Relaxed structures: R-3m Bi3Se4(0001) on P63/mmc Ru(0001)

3 cells of Bi3Se4(0001) on 7 of Ru(0001), with [1-100] along [5-4-10]; the film is strained by −4.7% and −4.7% in the plane and +7.4% along its normal. The learned potential PET-MAD placed the film on the substrate, for up to three pairs of terminations. DFT then relaxed up to 6 Å on each side of the interface, with the rest of the substrate held and the rest of the film rigid, and the same atoms of each slab alone.

The interface (9 Bi, 42 Ru and 12 Se atoms), relaxed in r2SCAN+rVV10:
63
Lattice="-1.3496 7.0126 0 -5.3983 -4.6751 0 0 0 38.4" pbc="T T F"
Ru -5.397 -3.118 7.039
Ru -4.048 -0.78 7.039
Ru -1.349 -0.78 7.039
Ru -5.397 1.557 7.039
Ru -2.698 1.557 7.039
Ru -4.048 3.895 7.039
Ru -1.349 3.895 7.039
Ru -5.398 -1.558 9.091
Ru -2.699 -1.558 9.091
Ru -4.049 0.779 9.091
Ru -1.349 0.78 9.091
Ru -5.398 3.117 9.091
Ru -2.699 3.117 9.091
Ru -1.349 5.455 9.091
Ru -5.399 -3.118 11.243
Ru -4.049 -0.78 11.243
Ru -1.35 -0.78 11.243
Ru -5.399 1.557 11.243
Ru -2.7 1.557 11.243
Ru -4.049 3.895 11.243
Ru -1.35 3.895 11.243
Ru -5.398 -1.556 13.377
Ru -2.7 -1.56 13.393
Ru -4.055 0.78 13.382
Ru -1.353 0.769 13.372
Ru -5.393 3.108 13.396
Ru -2.698 3.113 13.38
Ru -1.351 5.454 13.39
Ru -5.386 -3.115 15.476
Ru -4.052 -0.77 15.52
Ru -1.342 -0.795 15.524
Ru -5.422 1.561 15.525
Ru -2.717 1.561 15.496
Ru -4.071 3.911 15.518
Ru -1.351 3.902 15.501
Ru -5.406 -1.589 17.53
Ru -1.36 0.778 17.505
Ru -2.713 3.108 17.512
Ru -4.038 0.807 17.578
Ru -5.437 3.162 17.615
Ru -2.727 -1.506 17.654
Ru -1.354 5.438 17.667
Se -1.361 3.581 19.482
Se -2.519 0.169 19.595
Se -5.519 1.703 19.63
Bi -4.368 4.271 20.171
Bi -0.686 -0.096 21.796
Bi -5.443 -1.837 21.891
Se -4.129 -3.18 24.328
Se -2.775 0.696 24.339
Se -1.459 4.625 24.397
Bi -2.343 -1.622 25.979
Bi -5.042 1.495 25.979
Bi -0.994 2.274 25.979
Se -4.595 -0.84 27.745
Se -0.546 -0.061 27.745
Se -3.245 3.056 27.745
Bi -4.141 -3.179 29.854
Bi -2.792 0.717 29.854
Bi -1.442 4.613 29.854
Se -2.347 -1.62 31.391
Se -5.046 1.497 31.391
Se -0.997 2.276 31.391

The strained slab of R-3m Bi3Se4(0001) alone (9 Bi and 12 Se atoms), relaxed in r2SCAN+rVV10:
21
Lattice="-1.3496 7.0126 0 -5.3983 -4.6751 0 0 0 25.6" pbc="T T F"
Se -1.266 4.598 7.128
Se -3.937 -3.139 7.225
Se -2.63 0.64 7.221
Bi -2.174 -1.632 8.569
Bi -5.727 -2.049 8.908
Bi -4.709 0.896 8.903
Se -4.127 -3.158 11.493
Se -2.769 0.759 11.494
Se -1.453 4.654 11.487
Bi -2.333 -1.587 13.125
Bi -5.033 1.53 13.125
Bi -0.984 2.309 13.125
Se -4.585 -0.805 14.891
Se -0.536 -0.026 14.891
Se -3.235 3.091 14.891
Bi -4.132 -3.144 16.999
Bi -2.782 0.752 16.999
Bi -1.433 4.648 16.999
Se -2.337 -1.585 18.536
Se -5.036 1.532 18.536
Se -0.988 2.311 18.536
